Relaxed structures from a DFT study of (2,4-dimethylpentadienyl)(ethylcyclopentadienyl)ruthenium adsorbed on α-cristobalite SiO2(101) with 4.9 single silanols per nm²

They can include metastable forms and reference structures, such as a clean host or a free molecule. Learned potentials proposed many of the starting structures, and made any amorphous part.

A slab (C14H36O64RuSi32), relaxed in r2SCAN+rVV10 with the first 40 atoms held:
147
Lattice="12.8567 0 0 -2.0524 12.6918 0 0 0 32" pbc="T T F"
H 7.08 2.814 5
H 3.353 5.987 5
H -0.375 9.16 5
H 8.755 12.333 5
H 1.73 0.184 5.474
H 10.859 3.357 5.474
H 7.132 6.53 5.474
H 3.405 9.703 5.474
O 5.86 1.102 6.332
O 2.133 4.275 6.332
O 11.262 7.448 6.332
O 7.535 10.621 6.332
Si 6.589 2.542 6.355
Si 2.862 5.715 6.355
Si -0.866 8.888 6.355
Si 8.264 12.061 6.355
Si 2.254 0.294 6.843
O 9.267 0.518 6.773
Si 11.383 3.467 6.843
O 5.539 3.691 6.773
Si 7.656 6.64 6.843
O 1.812 6.864 6.773
Si 3.929 9.813 6.843
O 10.941 10.037 6.773
O 0 2.816 6.898
O 9.129 5.989 6.898
O 5.402 9.162 6.898
O 1.675 12.335 6.898
Si 5.232 0.017 7.345
O 2.383 1.84 7.29
Si 1.505 3.19 7.345
O 11.512 5.013 7.29
Si 10.634 6.363 7.345
O 7.785 8.186 7.29
Si 6.907 9.536 7.345
O 4.058 11.358 7.29
O 7.806 2.577 7.414
O 4.078 5.75 7.414
O 0.351 8.923 7.414
O 9.48 12.096 7.414
Si 9.103 1.721 7.849
Si 5.374 4.893 7.848
Si 1.653 8.066 7.85
O 10.409 2.671 7.867
O 6.682 5.842 7.865
O 2.954 9.023 7.862
Si 10.778 11.238 7.854
O -0.774 12.19 7.865
O 5.244 0.646 8.834
O 1.548 3.81 8.831
O 10.675 6.966 8.843
O 6.958 10.18 8.821
O 8.878 1.164 9.349
O 5.139 4.328 9.34
O 1.48 7.487 9.346
O 10.564 10.675 9.354
O 5.553 8.444 10.191
Si 4.604 0.392 10.292
O 0.141 2.115 10.26
Si 0.909 3.543 10.285
O 9.267 5.274 10.28
Si 10.05 6.693 10.303
Si 6.302 9.877 10.255
O 1.765 11.67 10.271
O -0.114 4.746 10.62
O 9.011 7.884 10.643
O 5.246 11.046 10.606
O 3.602 1.597 10.671
Si 9.393 1.305 10.874
Si 5.685 4.499 10.852
Si 1.978 7.692 10.873
Si 11.066 10.84 10.885
O 10.872 0.689 11.021
O 7.149 3.834 10.966
O 3.458 7.084 11.096
O -0.317 10.213 11.057
O 5.838 6.054 11.27
Si 5.007 7.436 11.344
O 2.083 9.255 11.263
O -1.69 12.39 11.33
O 5.79 0.37 11.396
Si 12.399 1.094 11.369
O 9.486 2.846 11.368
O 2.067 3.567 11.411
Si 8.66 4.237 11.363
O 11.207 6.705 11.433
O 7.458 9.895 11.387
Si 1.211 10.612 11.373
Si 5.041 12.176 11.745
O 8.377 0.47 11.822
Si 3.404 2.74 11.809
O 4.675 3.736 11.848
Si -0.304 5.869 11.777
O 0.944 6.898 11.819
Si 8.774 9.028 11.763
O 10.044 10.021 11.838
O -0.268 1.861 12.784
O 8.752 4.991 12.805
O 5.221 8.165 12.793
O 1.296 11.255 12.861
H 6.125 8.134 13.137
O -0.488 5.15 13.219
O 8.418 8.319 13.189
H 4.889 10.496 13.201
H 2.167 11.481 13.205
O 4.768 11.454 13.18
O 3.272 2.114 13.295
H -0.059 4.291 13.306
H 8.775 7.432 13.321
H 8.298 11.926 13.436
H 2.499 1.568 13.465
H 12.112 1.536 13.583
H 8.898 4.446 13.587
H 8.689 1.768 13.716
H 10.045 11.959 13.906
H 10.806 3.452 14
C 9.02 12.068 14.238
C 9.12 2.106 14.647
C 10.26 2.963 14.793
H 0.486 0.223 14.887
H 6.646 11.018 14.859
H 6.055 2.192 15.067
H 7.36 0.104 15.485
H 7.609 9.67 15.452
C 8.615 11.547 15.506
Ru 10.777 1.017 15.628
C 7.365 10.723 15.623
C 0.082 0.829 15.688
H 0.672 1.72 15.892
C 8.645 1.734 15.936
C 6.147 1.78 16.073
C 7.414 0.928 16.2
C 10.497 3.107 16.202
H 5.256 1.181 16.268
H 6.894 10.817 16.603
H 11.276 3.705 16.651
C 9.306 11.896 16.704
C 12.362 0.21 16.839
H 6.159 2.613 16.779
C 9.507 2.349 16.893
H 7.474 0.485 17.198
H 8.855 11.547 17.629
H 9.414 2.257 17.966
C 12.701 0.693 18.222
H 0.094 1.755 18.204
H 0.722 0.16 18.6
H 11.881 0.538 18.925

A slab (C14H36O64RuSi32), relaxed in r2SCAN+rVV10 with the first 40 atoms held:
147
Lattice="12.8567 0 0 -2.0524 12.6918 0 0 0 32" pbc="T T F"
H 7.08 2.814 5
H 3.353 5.987 5
H -0.375 9.16 5
H 8.755 12.333 5
H 1.73 0.184 5.474
H 10.859 3.357 5.474
H 7.132 6.53 5.474
H 3.405 9.703 5.474
O 5.86 1.102 6.332
O 2.133 4.275 6.332
O 11.262 7.448 6.332
O 7.535 10.621 6.332
Si 6.589 2.542 6.355
Si 2.862 5.715 6.355
Si -0.866 8.888 6.355
Si 8.264 12.061 6.355
Si 2.254 0.294 6.843
O 9.267 0.518 6.773
Si 11.383 3.467 6.843
O 5.539 3.691 6.773
Si 7.656 6.64 6.843
O 1.812 6.864 6.773
Si 3.929 9.813 6.843
O 10.941 10.037 6.773
O 0 2.816 6.898
O 9.129 5.989 6.898
O 5.402 9.162 6.898
O 1.675 12.335 6.898
Si 5.232 0.017 7.345
O 2.383 1.84 7.29
Si 1.505 3.19 7.345
O 11.512 5.013 7.29
Si 10.634 6.363 7.345
O 7.785 8.186 7.29
Si 6.907 9.536 7.345
O 4.058 11.358 7.29
O 7.806 2.577 7.414
O 4.078 5.75 7.414
O 0.351 8.923 7.414
O 9.48 12.096 7.414
Si 1.646 8.066 7.847
Si 9.104 1.717 7.856
O 10.408 2.672 7.864
Si 5.378 4.895 7.856
O 6.682 5.845 7.864
O 2.954 9.014 7.866
Si 10.782 11.239 7.851
O -0.774 12.196 7.862
O 5.263 0.648 8.829
O 1.54 3.825 8.826
O 10.645 6.992 8.831
O 6.949 10.153 8.833
O 1.391 7.495 9.334
O 8.906 1.147 9.356
O 5.183 4.353 9.368
O 10.605 10.674 9.352
O 0.059 2.145 10.201
O 9.195 5.318 10.247
O 5.491 8.478 10.236
O 1.786 11.633 10.232
Si 4.605 0.368 10.27
Si 0.852 3.556 10.254
Si 9.982 6.737 10.276
Si 6.289 9.888 10.279
O 3.568 1.561 10.611
O -0.169 4.756 10.592
O 8.971 7.941 10.633
O 5.266 11.101 10.592
Si 9.371 1.338 10.897
Si 5.631 4.542 10.914
Si 1.905 7.66 10.857
Si 11.076 10.885 10.888
O 3.376 7.021 10.989
O 10.853 0.744 11.131
O -0.309 10.275 11.139
O 7.105 3.938 11.162
O 9.468 2.901 11.294
O 2.044 9.212 11.288
O -1.665 12.451 11.276
O 5.76 0.387 11.401
Si 12.397 1.128 11.359
O 2.001 3.544 11.395
Si 8.659 4.294 11.389
O 5.72 6.09 11.371
O 11.146 6.735 11.399
Si 4.883 7.48 11.363
O 7.436 9.9 11.416
Si 1.245 10.612 11.38
Si 3.331 2.692 11.743
Si -0.393 5.869 11.749
O 8.337 0.53 11.844
O 4.583 3.711 11.829
O 0.874 6.87 11.822
Si 8.782 9.073 11.786
O 10.017 10.114 11.824
Si 5.028 12.204 11.752
O 5.004 8.309 12.748
O -0.242 1.855 12.808
O 1.485 11.312 12.835
O 8.866 4.987 12.851
H 0.653 1.79 13.17
O 3.021 1.976 13.176
H -0.441 4.199 13.23
H 9.772 5.016 13.186
O -0.709 5.123 13.162
O 8.658 8.396 13.249
H 4.973 10.515 13.205
H 2.389 11.256 13.176
O 4.699 11.443 13.154
H 3.328 1.067 13.283
H 8.54 7.442 13.3
H 3.186 5.461 13.555
H 4.785 7.861 13.602
H 6.582 6.162 13.742
H 2.583 7.151 13.775
C 2.999 6.276 14.254
H 5.016 3.702 14.363
H 6.707 3.393 14.636
H 2.936 8.761 14.578
C 6.418 6.213 14.807
C 5.786 3.712 15.139
H 2.755 3.764 15.171
H 6.967 8.316 15.304
C 2.538 5.87 15.542
C 3.558 8.708 15.464
H 1.119 4.283 15.557
C 5.991 5.115 15.626
C 6.635 7.346 15.642
H 4.155 9.604 15.619
Ru 4.503 6.768 15.738
H 5.286 1.721 15.811
C 2.175 4.437 15.804
C 5.436 2.715 16.233
C 2.515 6.783 16.639
C 3.077 8.094 16.661
H 4.519 3 16.752
H 2.32 4.156 16.849
H 6.235 2.646 16.974
C 5.933 5.599 16.971
C 6.333 6.97 16.981
H 2.257 6.357 17.605
H 5.657 5.018 17.838
H 6.399 7.608 17.849
C 3.266 8.761 17.996
H 4.144 9.408 17.979
H 2.401 9.394 18.222
H 3.378 8.038 18.805

A slab (C14H36O64RuSi32), relaxed in r2SCAN+rVV10 with the first 40 atoms held:
147
Lattice="12.8567 0 0 -2.0524 12.6918 0 0 0 32" pbc="T T F"
H 7.08 2.814 5
H 3.353 5.987 5
H -0.375 9.16 5
H 8.755 12.333 5
H 1.73 0.184 5.474
H 10.859 3.357 5.474
H 7.132 6.53 5.474
H 3.405 9.703 5.474
O 5.86 1.102 6.332
O 2.133 4.275 6.332
O 11.262 7.448 6.332
O 7.535 10.621 6.332
Si 6.589 2.542 6.355
Si 2.862 5.715 6.355
Si -0.866 8.888 6.355
Si 8.264 12.061 6.355
Si 2.254 0.294 6.843
O 9.267 0.518 6.773
Si 11.383 3.467 6.843
O 5.539 3.691 6.773
Si 7.656 6.64 6.843
O 1.812 6.864 6.773
Si 3.929 9.813 6.843
O 10.941 10.037 6.773
O 0 2.816 6.898
O 9.129 5.989 6.898
O 5.402 9.162 6.898
O 1.675 12.335 6.898
Si 5.232 0.017 7.345
O 2.383 1.84 7.29
Si 1.505 3.19 7.345
O 11.512 5.013 7.29
Si 10.634 6.363 7.345
O 7.785 8.186 7.29
Si 6.907 9.536 7.345
O 4.058 11.358 7.29
O 7.806 2.577 7.414
O 4.078 5.75 7.414
O 0.351 8.923 7.414
O 9.48 12.096 7.414
Si 10.777 11.239 7.848
Si 9.106 1.719 7.851
O 10.408 2.675 7.863
Si 5.376 4.893 7.852
O 6.681 5.845 7.865
Si 1.649 8.065 7.851
O 2.953 9.018 7.866
O -0.773 12.189 7.864
O 5.27 0.628 8.84
O 1.551 3.831 8.824
O 10.636 6.992 8.834
O 6.948 10.168 8.823
O 8.92 1.139 9.344
O 10.553 10.671 9.341
O 5.162 4.337 9.354
O 1.444 7.494 9.351
O 0.107 2.141 10.21
Si 4.63 0.38 10.297
Si 0.883 3.56 10.26
O 9.21 5.349 10.302
Si 9.997 6.764 10.297
O 5.516 8.491 10.25
Si 6.292 9.916 10.269
O 1.766 11.67 10.282
O 3.614 1.594 10.622
O -0.144 4.757 10.599
O 5.267 11.122 10.585
O 8.999 7.977 10.662
Si 9.41 1.35 10.874
Si 5.659 4.518 10.885
Si 1.942 7.673 10.879
Si 11.08 10.863 10.858
O -0.312 10.207 11.009
O 10.888 0.738 11.095
O 7.126 3.882 11.075
O 3.416 7.052 11.083
O -1.629 12.426 11.249
Si 12.433 1.105 11.345
O 9.52 2.915 11.252
O 5.772 6.073 11.316
O 2.052 9.23 11.304
O 5.783 0.381 11.431
O 2.035 3.57 11.399
Si 8.658 4.275 11.389
O 11.188 6.759 11.395
Si 4.952 7.468 11.373
O 7.448 9.946 11.396
Si 1.208 10.607 11.367
Si -0.364 5.877 11.747
O 8.37 0.564 11.823
Si 3.363 2.716 11.76
O 4.619 3.73 11.844
O 0.916 6.868 11.844
Si 8.783 9.119 11.8
O 10.056 10.11 11.848
Si 5.072 12.224 11.763
O -0.22 1.808 12.806
O 5.193 8.238 12.784
O 1.342 11.304 12.833
O 8.744 4.887 12.888
H 0.672 1.736 13.173
O 3.023 1.998 13.182
H -0.478 4.199 13.223
O -0.654 5.147 13.173
H 9.607 5.163 13.215
H 5.186 10.543 13.185
O 4.884 11.46 13.182
O 8.61 8.487 13.28
H 3.436 1.144 13.351
H 2.756 5.497 13.531
H 7.748 8.101 13.463
H 1.731 10.771 13.536
H 4.759 7.918 13.612
H 1.955 8.474 13.825
H 5.428 5.669 13.908
H 3.31 9.588 14.303
C 3.27 5.445 14.482
C 2.644 8.789 14.605
C 4.677 5.583 14.678
H 1.24 3.151 14.787
H 4.923 9.685 15.2
H 0.592 5.541 15.279
H 0.248 7.854 15.297
C 2.642 5.246 15.747
Ru 3.686 7.241 15.72
C 0.893 3.47 15.772
H -0.177 3.27 15.85
C 2.11 8.713 15.931
C 5.121 8.866 15.878
C 1.196 4.957 15.975
H 6.178 8.622 15.959
C 4.925 5.482 16.086
C 0.65 8.422 16.137
H 0.089 9.36 16.188
H 1.414 2.856 16.509
H 5.894 5.524 16.56
C 3.673 5.274 16.735
H 0.913 5.263 16.986
H 0.462 7.866 17.057
C 4.379 8.749 17.091
C 2.952 8.783 17.081
H 3.52 5.147 17.798
H 2.464 8.594 18.034
H 5.988 7.887 18.215
C 5.072 8.451 18.392
H 5.356 9.385 18.886
H 4.439 7.884 19.076

A slab (C14H36O64RuSi32), relaxed in r2SCAN+rVV10 with the first 40 atoms held:
147
Lattice="12.8567 0 0 -2.0524 12.6918 0 0 0 32" pbc="T T F"
H 7.08 2.814 5
H 3.353 5.987 5
H -0.375 9.16 5
H 8.755 12.333 5
H 1.73 0.184 5.474
H 10.859 3.357 5.474
H 7.132 6.53 5.474
H 3.405 9.703 5.474
O 5.86 1.102 6.332
O 2.133 4.275 6.332
O 11.262 7.448 6.332
O 7.535 10.621 6.332
Si 6.589 2.542 6.355
Si 2.862 5.715 6.355
Si -0.866 8.888 6.355
Si 8.264 12.061 6.355
Si 2.254 0.294 6.843
O 9.267 0.518 6.773
Si 11.383 3.467 6.843
O 5.539 3.691 6.773
Si 7.656 6.64 6.843
O 1.812 6.864 6.773
Si 3.929 9.813 6.843
O 10.941 10.037 6.773
O 0 2.816 6.898
O 9.129 5.989 6.898
O 5.402 9.162 6.898
O 1.675 12.335 6.898
Si 5.232 0.017 7.345
O 2.383 1.84 7.29
Si 1.505 3.19 7.345
O 11.512 5.013 7.29
Si 10.634 6.363 7.345
O 7.785 8.186 7.29
Si 6.907 9.536 7.345
O 4.058 11.358 7.29
O 7.806 2.577 7.414
O 4.078 5.75 7.414
O 0.351 8.923 7.414
O 9.48 12.096 7.414
Si 9.104 1.723 7.837
O 10.409 2.673 7.865
Si 5.379 4.891 7.851
O 6.679 5.85 7.862
Si 1.649 8.063 7.856
O 2.953 9.018 7.864
Si 10.78 11.239 7.854
O -0.774 12.192 7.864
O 5.253 0.642 8.832
O 1.546 3.806 8.834
O 10.67 7.008 8.823
O 6.907 10.162 8.837
O 8.874 1.142 9.319
O 5.21 4.296 9.341
O 1.445 7.494 9.355
O 10.584 10.686 9.362
O 9.217 5.33 10.218
O 1.738 11.657 10.232
Si 4.577 0.383 10.27
O 0.088 2.156 10.268
Si 0.899 3.557 10.288
Si 10.008 6.742 10.263
O 5.466 8.517 10.291
Si 6.258 9.927 10.296
O 3.563 1.589 10.614
O -0.119 4.774 10.6
O 8.986 7.942 10.613
O 5.266 11.143 10.669
Si 9.396 1.355 10.827
Si 5.686 4.513 10.875
Si 1.93 7.679 10.891
Si 11.058 10.884 10.899
O 10.847 0.68 11.01
O 7.164 3.908 11.13
O 3.399 7.054 11.102
O -0.331 10.264 11.134
O 9.56 2.914 11.218
O 5.799 6.082 11.229
O 2.041 9.243 11.285
O -1.702 12.437 11.329
O 5.719 0.374 11.412
Si 12.364 1.126 11.375
O 2.053 3.565 11.419
Si 8.712 4.283 11.353
O 11.161 6.741 11.397
Si 4.938 7.439 11.388
O 7.439 9.926 11.409
Si 1.219 10.627 11.377
O 8.332 0.633 11.798
Si 3.385 2.711 11.779
O 4.639 3.735 11.821
Si -0.37 5.879 11.753
O 0.885 6.895 11.849
Si 8.76 9.063 11.757
O 10.015 10.079 11.845
Si 5.035 12.298 11.785
O 12.478 1.903 12.791
O 8.96 4.949 12.825
O 1.418 11.327 12.837
O 5.088 8.041 12.886
H 9.882 4.94 13.124
H 8.364 11.849 13.069
H 3.211 1.039 13.239
O 3.23 2.002 13.226
O -0.72 5.126 13.157
H 5.983 8.173 13.217
O 8.466 8.35 13.194
H 2.293 11.254 13.236
H -0.376 4.228 13.257
H 8.734 7.428 13.283
O 4.785 11.69 13.268
H 12.299 1.405 13.622
H 9.863 1.685 13.819
H 5.553 11.507 13.819
H -1.521 11.436 13.858
C 8.064 12.165 14.056
H 1.254 0.274 14.497
C 9.847 0.813 14.455
C -1.475 12.142 14.68
H 7.389 2.491 15.229
H 10.824 9.596 15.217
H 8.03 10.246 15.202
C 7.883 11.317 15.19
H 0.846 1.863 15.335
Ru 11.568 0.085 15.607
C 9.495 0.812 15.846
C -0.049 1.84 15.944
H 12.318 2.809 16.014
C -1.599 11.554 15.972
C 11.224 10.057 16.121
C 7.522 2.281 16.292
H -0.617 9.674 16.259
C 7.505 12.145 16.291
H 9.597 2.87 16.365
H 6.895 1.423 16.54
C 8.992 1.992 16.61
H 7.161 3.143 16.855
H 10.621 9.74 16.974
C -0.118 1.054 17.135
C -1.84 12.356 17.128
H 7.281 11.804 17.292
H 9.114 1.812 17.682
H 10.832 11.818 18.054
H 11.483 2.441 18.184
C 12.184 1.636 18.406
H 11.679 0.887 19.017
H 0.138 2.07 19

A slab (H16O64Si32), relaxed in r2SCAN+rVV10 with the first 40 atoms held:
112
Lattice="12.8567 0 0 -2.0524 12.6918 0 0 0 25" pbc="T T F"
H 7.08 2.814 5
H 3.353 5.987 5
H -0.375 9.16 5
H 8.755 12.333 5
H 1.73 0.184 5.474
H 10.859 3.357 5.474
H 7.132 6.53 5.474
H 3.405 9.703 5.474
O 5.86 1.102 6.332
O 2.133 4.275 6.332
O 11.262 7.448 6.332
O 7.535 10.621 6.332
Si 6.589 2.542 6.355
Si 2.862 5.715 6.355
Si -0.866 8.888 6.355
Si 8.264 12.061 6.355
Si 2.254 0.294 6.843
O 9.267 0.518 6.773
Si 11.383 3.467 6.843
O 5.539 3.691 6.773
Si 7.656 6.64 6.843
O 1.812 6.864 6.773
Si 3.929 9.813 6.843
O 10.941 10.037 6.773
O 0 2.816 6.898
O 9.129 5.989 6.898
O 5.402 9.162 6.898
O 1.675 12.335 6.898
Si 5.232 0.017 7.345
O 2.383 1.84 7.29
Si 1.505 3.19 7.345
O 11.512 5.013 7.29
Si 10.634 6.363 7.345
O 7.785 8.186 7.29
Si 6.907 9.536 7.345
O 4.058 11.358 7.29
O 7.806 2.577 7.414
O 4.078 5.75 7.414
O 0.351 8.923 7.414
O 9.48 12.096 7.414
Si 9.101 1.718 7.849
O 10.409 2.668 7.866
Si 5.38 4.893 7.852
O 6.681 5.849 7.862
Si 1.651 8.065 7.854
O 2.953 9.02 7.863
Si 10.779 11.239 7.854
O -0.775 12.193 7.865
O 5.253 0.658 8.823
O 1.529 3.796 8.841
O 10.663 7.001 8.825
O 6.939 10.18 8.821
O 8.858 1.143 9.338
O 5.202 4.323 9.351
O 1.464 7.502 9.358
O 10.58 10.683 9.361
O 9.243 5.3 10.231
O 5.476 8.505 10.214
O 1.741 11.686 10.232
Si 4.584 0.411 10.265
O 0.061 2.168 10.302
Si 0.886 3.566 10.3
Si 9.999 6.732 10.265
Si 6.261 9.92 10.256
O 3.572 1.617 10.609
O -0.118 4.792 10.619
O 8.962 7.923 10.603
O 5.239 11.121 10.593
Si 9.363 1.318 10.864
Si 5.679 4.537 10.886
Si 1.939 7.713 10.894
Si 11.047 10.861 10.902
O 10.831 0.669 11.018
O 7.153 3.926 11.13
O 3.412 7.105 11.137
O -0.33 10.268 11.127
O 9.511 2.875 11.269
O 5.796 6.104 11.262
O 2.049 9.278 11.278
O -1.718 12.417 11.342
O 5.747 0.413 11.388
Si 12.345 1.101 11.372
O 2.041 3.569 11.428
Si 8.705 4.271 11.373
O 11.159 6.765 11.393
Si 4.961 7.478 11.366
O 7.42 9.926 11.386
Si 1.214 10.656 11.373
Si 8.732 9.051 11.744
Si 5.006 12.234 11.748
O 8.334 0.535 11.837
Si 3.385 2.728 11.782
O 4.625 3.766 11.828
Si -0.368 5.917 11.757
O 0.891 6.927 11.844
O 10.007 10.042 11.835
O 12.48 1.838 12.82
O 8.943 4.963 12.831
O 5.189 8.186 12.819
O 1.406 11.361 12.831
H 3.177 1.053 13.239
O 3.24 2.014 13.224
H 9.85 4.925 13.164
O -0.719 5.202 13.178
H 6.09 8.13 13.168
O 8.375 8.333 13.162
H 2.306 11.358 13.185
O 4.665 11.498 13.159
H 8.737 7.454 13.318
H 4.979 10.594 13.274
H -0.267 4.375 13.375
H 12.49 1.29 13.607

The free adsorbate (C14H20Ru), relaxed in r2SCAN+rVV10:
35
C14H20Ru
Ru 0.712 0.242 -0.357
C -0.61 1.576 0.833
C -1.415 0.979 -0.184
C -2.664 0.186 0.026
C -3.9 1.085 0.119
C -0.858 1.364 -1.439
C 0.276 2.198 -1.215
C 0.431 2.326 0.207
H -0.777 1.486 1.896
H -2.787 -0.524 -0.796
H -2.57 -0.407 0.94
H -4.024 1.667 -0.795
H -3.806 1.786 0.95
H -4.804 0.493 0.273
H -1.228 1.052 -2.405
H 0.885 2.666 -1.972
H 1.189 2.906 0.71
C 2.866 0.11 -0.35
C 2.343 -0.529 0.815
C 2.704 -0.04 2.191
C 1.351 -1.551 0.708
C 0.643 -1.914 -0.477
C -0.593 -2.757 -0.325
C 1.011 -1.382 -1.752
H 3.428 1.022 -0.157
H 3.256 -0.462 -1.18
H 2.938 1.025 2.167
H 3.596 -0.56 2.554
H 1.9 -0.202 2.91
H 0.935 -1.914 1.644
H -1.06 -2.636 0.654
H -0.343 -3.815 -0.454
H -1.325 -2.504 -1.092
H 2.027 -1.437 -2.115
H 0.272 -1.533 -2.536
